K3In2I5 (I4/mmm)

This crystal was modelled from K3In2Br5 (I4/mmm; itself a constructed crystal) by replacing Br by I.

We optimised the atoms and lattice with plane-wave r2SCAN in our DFT code, keeping the symmetry. We then ran the hybrid HSE06 (VASP) on the result. For comparison we relaxed it with PBEsol (our DFT code).

Computing times, on virtual CPUs of a shared AMD EPYC server
Method | k-points | One run
r2SCAN (our DFT code) | 5×5×5 | 87 s on 1 CPU
PBEsol (our DFT code) | 5×5×5 | 48 s on 1 CPU
mBEEF (VASP) | 5×5×5 | not given
HSE06 (VASP) | 3×3×3 | not given
One run is the wall time to compute the 10-atom cell from scratch, at fixed geometry with those k-points, plus any analysis of its bands, orbitals and charges, which differs between methods.

Spin-orbit coupling is left out of the properties listed below, though the crystal holds I. The formation energy's elemental references include the I2 molecule.

The crystal is tetragonal (I4/mmm). Its primitive cell in POSCAR format:
K3In2I5
1.0
-3.5204 0 3.5204
-3.5204 0 -3.5204
0 -17.6399 3.5204
K I In
3 5 2
Direct
0 0 0
0.1994 0.8006 0.6012
0.8006 0.1994 0.3988
0.5 0.5 0
0.0996 0.9004 0.8007
0.9004 0.0996 0.1993
0.3004 0.6996 0.3991
0.6996 0.3004 0.6009
0.4006 0.5994 0.1989
0.5994 0.4006 0.8011

K has 6 I at 3.52 to 3.56 Å; In has 6 I at 3.51 to 3.53 Å.

Property | Method and value
Band gap (eV) | r2SCAN gives 2.06, HSE06 gives 2.35, PBEsol gives 1.53
Formation energy (eV/atom) | r2SCAN gives −1.346, PBEsol gives −1.194
Volume per atom (Å³) | r2SCAN gives 43.72, PBEsol gives 41.42
Bulk modulus (GPa) | PBEsol gives 14
Harmonic-mean electron mass (m_e) | r2SCAN gives 0.344, PBEsol gives 0.302
Harmonic-mean hole mass (m_e) | r2SCAN gives 0.41, PBEsol gives 0.35

In r2SCAN the gap is direct; the valence edge is mainly I p and In s; the conduction edge is mainly In p. TPSS in the program VASP has no result, as it failed a test of convergence.

At 0 K, r2SCAN finds a vibration that is very soft or unstable.